Relaxed structures: Pm-3m FeNi3(100) on Fm-3m Cu(100)

1 cell of FeNi3(100) on 2 of Cu(100), with [001] along [001]; the film is strained by +1.8% and +1.8% in the plane and −2.0% along its normal. The learned potential PET-MAD placed the film on the substrate, for up to three pairs of terminations. DFT then relaxed up to 6 Å on each side of the interface, with the rest of the substrate held and the rest of the film rigid, and the same atoms of each slab alone.

The interface (14 Cu, 4 Fe and 12 Ni atoms), relaxed in r2SCAN+rVV10:
30
Lattice="2.5239 2.5239 0 -2.5239 2.5239 0 0 0 38.4" pbc="T T F"
Cu 0 2.523 7.048
Cu 0 5.047 7.048
Cu -1.263 3.784 8.767
Cu 1.261 3.784 8.767
Cu 0.001 0.001 10.544
Cu 0.001 2.525 10.544
Cu -1.262 1.262 12.298
Cu 1.262 1.262 12.298
Cu 0.001 0 14.048
Cu 0 2.524 14.049
Cu -1.261 1.262 15.809
Cu -1.261 3.786 15.799
Cu -2.523 2.524 17.568
Cu 0.001 2.524 17.568
Ni -1.261 1.261 19.361
Fe -1.261 3.785 19.365
Ni -2.524 2.523 21.058
Ni 0 2.523 21.058
Ni -1.262 1.261 22.776
Fe -1.262 3.785 22.773
Ni 0 2.523 24.489
Ni 0 5.047 24.489
Fe -1.262 3.785 26.206
Ni 1.262 3.785 26.206
Ni 0 2.523 27.922
Ni 0 5.047 27.922
Fe -1.262 3.785 29.639
Ni 1.262 3.785 29.639
Ni 0 2.523 31.355
Ni 0 5.047 31.355

The strained slab of Pm-3m FeNi3(100) alone (4 Fe and 12 Ni atoms), relaxed in r2SCAN+rVV10:
16
Lattice="2.5239 2.5239 0 -2.5239 2.5239 0 0 0 25.6" pbc="T T F"
Fe -1.26 3.783 6.77
Ni 1.264 3.783 6.874
Ni 0.002 2.521 8.503
Ni 0.002 5.045 8.503
Fe -1.26 3.783 10.22
Ni 1.264 3.783 10.23
Ni 0.002 2.521 11.942
Ni 0.002 5.045 11.942
Fe -1.26 3.783 13.658
Ni 1.264 3.783 13.658
Ni 0.002 2.521 15.375
Ni 0.002 5.045 15.375
Fe -1.26 3.783 17.092
Ni 1.264 3.783 17.092
Ni 0.002 2.521 18.808
Ni 0.002 5.045 18.808

The interface (14 Cu, 4 Fe and 12 Ni atoms), relaxed in r2SCAN+rVV10:
30
Lattice="2.5239 2.5239 0 -2.5239 2.5239 0 0 0 38.4" pbc="T T F"
Cu 0 2.523 7.072
Cu 0 5.047 7.072
Cu -1.263 3.784 8.79
Cu 1.261 3.784 8.79
Cu 0.001 0.001 10.568
Cu 0.001 2.525 10.568
Cu -1.262 1.262 12.322
Cu 1.262 1.262 12.322
Cu 0 0 14.079
Cu 0 2.524 14.084
Cu -1.262 1.262 15.846
Cu 1.262 1.262 15.846
Cu 0 0 17.606
Cu 0 2.524 17.603
Ni -1.262 1.262 19.345
Ni 1.262 1.262 19.345
Ni 0 0 21.023
Fe 0 2.524 20.997
Ni -1.262 1.262 22.734
Ni 1.262 1.262 22.734
Ni 0 0 24.445
Fe 0 2.524 24.445
Ni -1.262 1.262 26.162
Ni 1.262 1.262 26.162
Ni 0 0 27.878
Fe 0 2.524 27.878
Ni -1.262 1.262 29.595
Ni 1.262 1.262 29.595
Ni 0 0 31.312
Fe 0 2.524 31.312

The strained slab of Pm-3m FeNi3(100) alone (4 Fe and 12 Ni atoms), relaxed in r2SCAN+rVV10:
16
Lattice="2.5239 2.5239 0 -2.5239 2.5239 0 0 0 25.6" pbc="T T F"
Ni -1.262 3.785 6.86
Ni 1.262 3.785 6.86
Fe 0 2.523 8.468
Ni 0 5.047 8.509
Ni -1.262 1.261 10.229
Ni -1.262 3.785 10.229
Ni -2.524 2.523 11.942
Fe 0 2.523 11.942
Ni -1.262 1.261 13.658
Ni -1.262 3.785 13.658
Ni -2.524 2.523 15.375
Fe 0 2.523 15.375
Ni -1.262 1.261 17.092
Ni -1.262 3.785 17.092
Ni -2.524 2.523 18.808
Fe 0 2.523 18.808
